Relaxed structures from a DFT study of these cases:
- MoO2Br2 adsorbed on amorphous Si3N4 with 4.3 NH2 and 4.3 NH per nm²
- the reaction N-H* + MoO2Br2 → N-MoO2Br* + HBr on amorphous Si3N4 with 4.3 NH2 and 4.3 NH per nm²
- the reaction N-H* + MoO2Br2 → N-MoOBr2(OH)* on amorphous Si3N4 with 4.3 NH2 and 4.3 NH per nm²
- the reaction MoO2Br2 → MoO2Br2* (in which the surface's Si-N bond parts) on amorphous Si3N4 with 4.3 NH2 and 4.3 NH per nm²

They can include metastable forms and reference structures, such as a clean host or a free molecule. Learned potentials proposed many of the starting structures, and made any amorphous part.

A slab (Br2H28MoN46O2Si31), relaxed in r2SCAN+rVV10 with the first 39 atoms held:
110
Lattice="10.7284 0 0 0.5929 10.8538 0 0 0 27.5" pbc="T T F"
H 2.188 4.547 6
H 5.754 2.33 6.18
H 10.494 4.26 6.169
H 3.997 7.335 6.398
H 6.981 8.052 6.418
H 3.483 2.948 6.589
H 6.258 10.457 6.727
H 5.228 4.858 6.786
Si 1.007 4.578 6.898
H 1.956 8.568 7.009
H 10.335 1.802 7.178
N 3.734 6.919 7.282
Si 5.192 1.868 7.478
N 3.711 2.662 7.536
N 8.811 6.255 7.483
H 2.967 10.382 7.474
N 5.474 0.144 7.553
H 8.732 0.884 7.606
H 11.187 8.916 7.608
N 0.959 6.191 7.706
Si 7.428 7.49 7.714
N 8.138 0.096 7.828
Si 4.791 5.75 7.882
Si 2.231 7.385 7.867
N 10.335 8.554 8.019
N 1.193 3.546 8.276
Si 10.277 6.88 8.401
N 3.258 10.443 8.433
Si 10.619 2.415 8.501
N 6.178 6.616 8.522
Si 6.696 0.455 8.708
N 6.376 2.136 8.84
Si 2.89 3.427 8.774
Si 9.291 9.658 8.783
Si 8.696 4.95 8.914
N 7.897 8.588 8.904
N 9.094 3.269 8.985
N 3.942 4.813 9.137
N 2.371 7.853 9.543
Si 2.262 0.795 9.618
N 0.541 1.141 9.563
Si 3.489 9.263 9.632
Si 7.495 3.029 9.841
N 9.803 5.964 9.787
N 7.277 4.743 9.895
N 3.072 2.267 10.004
N 4.98 8.626 10.002
Si 6.638 8.918 10.043
Si 6.426 6.205 10.219
N 7.105 10.53 10.341
N 9.65 10.521 10.312
Si 3.935 5.094 10.822
N 3.427 10.561 10.807
Si 10.53 0.265 10.902
Si 1.968 7.085 11.1
N 7.034 7.592 11.107
N 5.011 6.289 11.241
N 2.307 5.347 11.283
Si 10.019 5.756 11.447
N 7.787 2.45 11.454
Si 8.429 10.33 11.506
Si 3.672 2.452 11.621
N 4.661 3.792 11.595
Si 4.703 7.947 11.625
N 0.968 9.675 11.608
N 10.516 4.112 11.812
N 0.388 7.047 11.773
N 3.032 8 12.142
N 4.74 1.264 12.233
N 10.494 1.363 12.27
Si 9.415 2.757 12.283
Si 1.44 4.229 12.313
Si 4.374 10.707 12.267
Si 10.638 8.582 12.433
N 8.966 8.854 12.359
H 5.036 4.065 12.498
N 8.728 6.029 12.524
Si 6.452 1.76 12.554
N 2.242 2.73 12.597
Si 7.912 7.514 12.561
N 5.255 9.28 12.594
N 7.388 0.374 12.888
Si 2.143 9.376 12.852
Si 1.272 1.415 13.248
H 8.568 5.311 13.226
N 2.938 10.848 13.311
H 5.783 9.133 13.45
H 1.066 6.103 13.603
H 7.904 10.686 13.736
N 6.216 2.764 13.905
N 8.983 3.244 13.878
N 1.332 5.139 13.868
N 0.86 8.815 13.875
N 7.043 7.676 14.044
H 6.815 3.541 14.132
H 5.298 2.859 14.307
H 6.318 7.003 14.271
H 8.459 2.58 14.435
H 9.786 3.534 14.426
H 0.944 8.249 14.707
N 0.809 1.924 14.815
Br 4.338 5.366 14.938
H 7.626 7.804 14.861
H 10.704 1.517 15.213
H 1.538 1.939 15.519
Mo 1.821 5.138 15.674
O 1.862 6.732 16.168
O 2.593 3.711 16.68
H 3.554 3.75 16.766
Br 10.403 4.59 16.785

A slab (H28N46Si31), relaxed in r2SCAN+rVV10 with the first 39 atoms held:
105
Lattice="10.7284 0 0 0.5929 10.8538 0 0 0 27.5" pbc="T T F"
H 2.188 4.547 6
H 5.754 2.33 6.18
H 10.494 4.26 6.169
H 3.997 7.335 6.398
H 6.981 8.052 6.418
H 3.483 2.948 6.589
H 6.258 10.457 6.727
H 5.228 4.858 6.786
Si 1.007 4.578 6.898
H 1.956 8.568 7.009
H 10.335 1.802 7.178
N 3.734 6.919 7.282
Si 5.192 1.868 7.478
N 3.711 2.662 7.536
N 8.811 6.255 7.483
H 2.967 10.382 7.474
N 5.474 0.144 7.553
H 8.732 0.884 7.606
H 11.187 8.916 7.608
N 0.959 6.191 7.706
Si 7.428 7.49 7.714
N 8.138 0.096 7.828
Si 4.791 5.75 7.882
Si 2.231 7.385 7.867
N 10.335 8.554 8.019
N 1.193 3.546 8.276
Si 10.277 6.88 8.401
N 3.258 10.443 8.433
Si 10.619 2.415 8.501
N 6.178 6.616 8.522
Si 6.696 0.455 8.708
N 6.376 2.136 8.84
Si 2.89 3.427 8.774
Si 9.291 9.658 8.783
Si 8.696 4.95 8.914
N 7.897 8.588 8.904
N 9.094 3.269 8.985
N 3.942 4.813 9.137
N 2.371 7.853 9.543
Si 2.261 0.795 9.617
N 0.54 1.138 9.561
Si 3.485 9.262 9.629
Si 7.499 3.027 9.839
N 9.797 5.968 9.783
N 7.276 4.739 9.895
N 3.078 2.261 9.997
N 4.979 8.625 10
Si 6.638 8.917 10.04
Si 6.424 6.198 10.214
N 7.102 10.53 10.345
N 9.648 10.523 10.318
Si 3.923 5.092 10.825
N 3.427 10.559 10.808
Si 10.531 0.269 10.905
Si 1.963 7.063 11.103
N 7.039 7.587 11.095
N 5.013 6.283 11.249
N 2.299 5.339 11.285
Si 10.028 5.744 11.438
N 7.795 2.453 11.458
Si 8.426 10.339 11.51
Si 3.657 2.449 11.622
N 4.643 3.788 11.594
Si 4.7 7.943 11.614
N 0.961 9.673 11.608
N 10.512 4.111 11.79
N 11.106 7.046 11.762
N 3.033 7.985 12.145
N 4.74 1.268 12.246
N 10.505 1.355 12.279
Si 9.448 2.757 12.274
Si 4.375 10.704 12.267
Si 1.43 4.239 12.369
Si 10.633 8.572 12.422
N 8.955 8.861 12.377
Si 6.455 1.773 12.542
H 5.109 4.004 12.471
N 8.728 6.024 12.514
Si 7.916 7.508 12.542
N 2.226 2.709 12.578
N 5.266 9.276 12.583
Si 2.14 9.359 12.835
N 7.39 0.389 12.901
H 8.537 5.308 13.204
Si 1.307 1.4 13.276
N 2.941 10.812 13.317
H 5.731 9.106 13.468
H 7.856 10.668 13.722
N 6.212 2.891 13.82
N 9.06 3.218 13.911
N 0.857 8.803 13.876
N 1.301 4.839 14.001
N 7.028 7.617 14.034
H 0.985 5.799 14.068
H 7.02 3.364 14.203
H 9.845 3.726 14.31
H 6.436 6.826 14.26
H 8.852 2.433 14.518
H 5.487 2.695 14.492
H 2.147 4.739 14.549
H 0.97 8.125 14.615
H 7.606 7.821 14.839
N 1.023 1.751 14.922
H 0.695 2.663 15.194
H 0.654 1.019 15.51

A slab (BrH27MoN46O2Si31), relaxed in r2SCAN+rVV10 with the first 39 atoms held:
108
Lattice="10.7284 0 0 0.5929 10.8538 0 0 0 27.5" pbc="T T F"
H 2.188 4.547 6
H 5.754 2.33 6.18
H 10.494 4.26 6.169
H 3.997 7.335 6.398
H 6.981 8.052 6.418
H 3.483 2.948 6.589
H 6.258 10.457 6.727
H 5.228 4.858 6.786
Si 1.007 4.578 6.898
H 1.956 8.568 7.009
H 10.335 1.802 7.178
N 3.734 6.919 7.282
Si 5.192 1.868 7.478
N 3.711 2.662 7.536
N 8.811 6.255 7.483
H 2.967 10.382 7.474
N 5.474 0.144 7.553
H 8.732 0.884 7.606
H 11.187 8.916 7.608
N 0.959 6.191 7.706
Si 7.428 7.49 7.714
N 8.138 0.096 7.828
Si 4.791 5.75 7.882
Si 2.231 7.385 7.867
N 10.335 8.554 8.019
N 1.193 3.546 8.276
Si 10.277 6.88 8.401
N 3.258 10.443 8.433
Si 10.619 2.415 8.501
N 6.178 6.616 8.522
Si 6.696 0.455 8.708
N 6.376 2.136 8.84
Si 2.89 3.427 8.774
Si 9.291 9.658 8.783
Si 8.696 4.95 8.914
N 7.897 8.588 8.904
N 9.094 3.269 8.985
N 3.942 4.813 9.137
N 2.371 7.853 9.543
Si 2.26 0.797 9.612
N 0.539 1.132 9.556
Si 3.48 9.26 9.634
Si 7.497 3.03 9.84
N 9.795 5.97 9.783
N 7.274 4.74 9.888
N 3.084 2.256 9.989
N 4.979 8.64 10.005
Si 6.642 8.917 10.041
Si 6.427 6.199 10.215
N 7.105 10.531 10.344
N 9.647 10.507 10.318
Si 3.919 5.095 10.826
N 3.407 10.564 10.824
Si 10.526 0.257 10.89
Si 1.961 7.062 11.102
N 7.037 7.588 11.098
N 5.013 6.283 11.239
N 2.292 5.34 11.275
Si 10.023 5.753 11.44
N 7.792 2.471 11.464
Si 8.422 10.335 11.517
Si 3.659 2.448 11.613
N 4.628 3.796 11.609
Si 4.712 7.939 11.614
N 0.973 9.684 11.626
N 10.508 4.12 11.791
N 11.104 7.055 11.759
N 3.042 7.981 12.136
N 4.755 1.271 12.213
N 10.475 1.362 12.247
Si 4.417 10.703 12.237
Si 9.433 2.779 12.272
Si 1.428 4.244 12.369
Si 10.631 8.577 12.434
N 8.953 8.862 12.382
N 2.204 2.693 12.542
H 5.09 3.999 12.494
N 8.711 6.019 12.503
Si 6.461 1.785 12.557
Si 7.908 7.509 12.557
N 5.285 9.276 12.575
Si 2.153 9.328 12.846
N 7.392 0.394 12.897
Si 1.249 1.398 13.187
H 8.58 5.337 13.239
N 2.966 10.818 13.334
H 5.673 9.097 13.495
H 7.889 10.701 13.74
N 6.196 2.886 13.835
N 9.111 3.192 13.928
N 0.862 8.801 13.876
N 1.33 4.812 14.002
N 7.032 7.615 14.04
H 1.053 5.778 14.128
H 6.994 3.368 14.225
H 9.894 3.697 14.337
H 6.468 6.83 14.337
H 8.835 2.434 14.54
H 5.511 2.608 14.528
H 2.136 4.619 14.582
H 0.965 8.171 14.656
H 7.526 7.992 14.836
N 1.057 1.43 14.883
O 4.024 1.279 15.435
H 0.538 2.094 15.439
Mo 2.566 0.44 15.691
Br 3.688 8.86 15.826
O 2.089 0.727 17.285

A slab (Br2H28MoN46O2Si31), relaxed in r2SCAN+rVV10 with the first 39 atoms held:
110
Lattice="10.7284 0 0 0.5929 10.8538 0 0 0 27.5" pbc="T T F"
H 2.188 4.547 6
H 5.754 2.33 6.18
H 10.494 4.26 6.169
H 3.997 7.335 6.398
H 6.981 8.052 6.418
H 3.483 2.948 6.589
H 6.258 10.457 6.727
H 5.228 4.858 6.786
Si 1.007 4.578 6.898
H 1.956 8.568 7.009
H 10.335 1.802 7.178
N 3.734 6.919 7.282
Si 5.192 1.868 7.478
N 3.711 2.662 7.536
N 8.811 6.255 7.483
H 2.967 10.382 7.474
N 5.474 0.144 7.553
H 8.732 0.884 7.606
H 11.187 8.916 7.608
N 0.959 6.191 7.706
Si 7.428 7.49 7.714
N 8.138 0.096 7.828
Si 4.791 5.75 7.882
Si 2.231 7.385 7.867
N 10.335 8.554 8.019
N 1.193 3.546 8.275
Si 10.277 6.88 8.401
N 3.258 10.443 8.433
Si 10.619 2.415 8.501
N 6.178 6.616 8.522
Si 6.696 0.455 8.708
N 6.376 2.136 8.839
Si 2.89 3.427 8.774
Si 9.291 9.658 8.783
Si 8.696 4.95 8.914
N 7.897 8.588 8.904
N 9.094 3.269 8.985
N 3.942 4.813 9.137
N 2.371 7.853 9.543
Si 2.232 0.797 9.614
N 0.519 1.118 9.603
Si 3.469 9.265 9.628
Si 7.5 3.03 9.836
N 9.804 5.954 9.787
N 7.268 4.74 9.882
N 3.064 2.258 9.994
N 4.978 8.673 9.986
Si 6.639 8.925 10.025
Si 6.403 6.188 10.207
N 7.134 10.538 10.323
N 9.73 10.433 10.363
Si 3.899 5.114 10.815
N 3.341 10.546 10.819
Si 10.558 0.235 11.034
Si 1.955 7.106 11.107
N 6.966 7.592 11.091
N 4.986 6.298 11.223
N 2.287 5.387 11.279
N 7.812 2.463 11.449
Si 10.026 5.769 11.456
Si 8.422 10.345 11.5
Si 3.66 2.479 11.607
N 4.639 3.819 11.573
Si 4.726 7.961 11.593
N 11.086 7.114 11.706
N 10.531 4.164 11.905
N 3.043 8.03 12.1
N 0.862 9.699 12.14
N 4.769 1.289 12.165
Si 4.39 10.747 12.227
N 10.525 1.415 12.299
Si 9.447 2.801 12.307
N 8.829 8.86 12.305
Si 1.468 4.327 12.422
Si 6.466 1.795 12.525
H 5.104 4.027 12.453
N 8.684 6.04 12.483
Si 7.828 7.501 12.546
Si 10.461 8.48 12.508
N 2.256 2.77 12.592
N 5.245 9.306 12.582
N 7.402 0.411 12.889
Si 2.308 9.358 13.017
N 2.424 0.081 13.304
Si 1.319 1.471 13.257
H 8.657 5.435 13.297
H 5.75 9.154 13.45
H 7.838 10.679 13.698
N 6.167 2.901 13.795
N 8.968 3.181 13.923
N 1.53 5.201 13.929
N 6.96 7.6 14.039
O 10.463 8.117 14.135
H 6.923 3.44 14.191
H 2.476 5.492 14.156
H 6.291 6.862 14.23
H 8.59 2.4 14.446
H 5.396 2.737 14.422
H 9.724 3.573 14.473
N 2.111 8.759 14.649
H 1.189 4.677 14.729
N 0.829 1.911 14.843
H 7.585 7.651 14.839
H 10.755 1.431 15.226
H 2.81 9.174 15.261
H 1.563 1.925 15.54
Mo 0.761 7.752 15.626
Br 9.816 5.912 16.205
Br 2.58 6.5 16.803
O 11.085 8.812 16.848
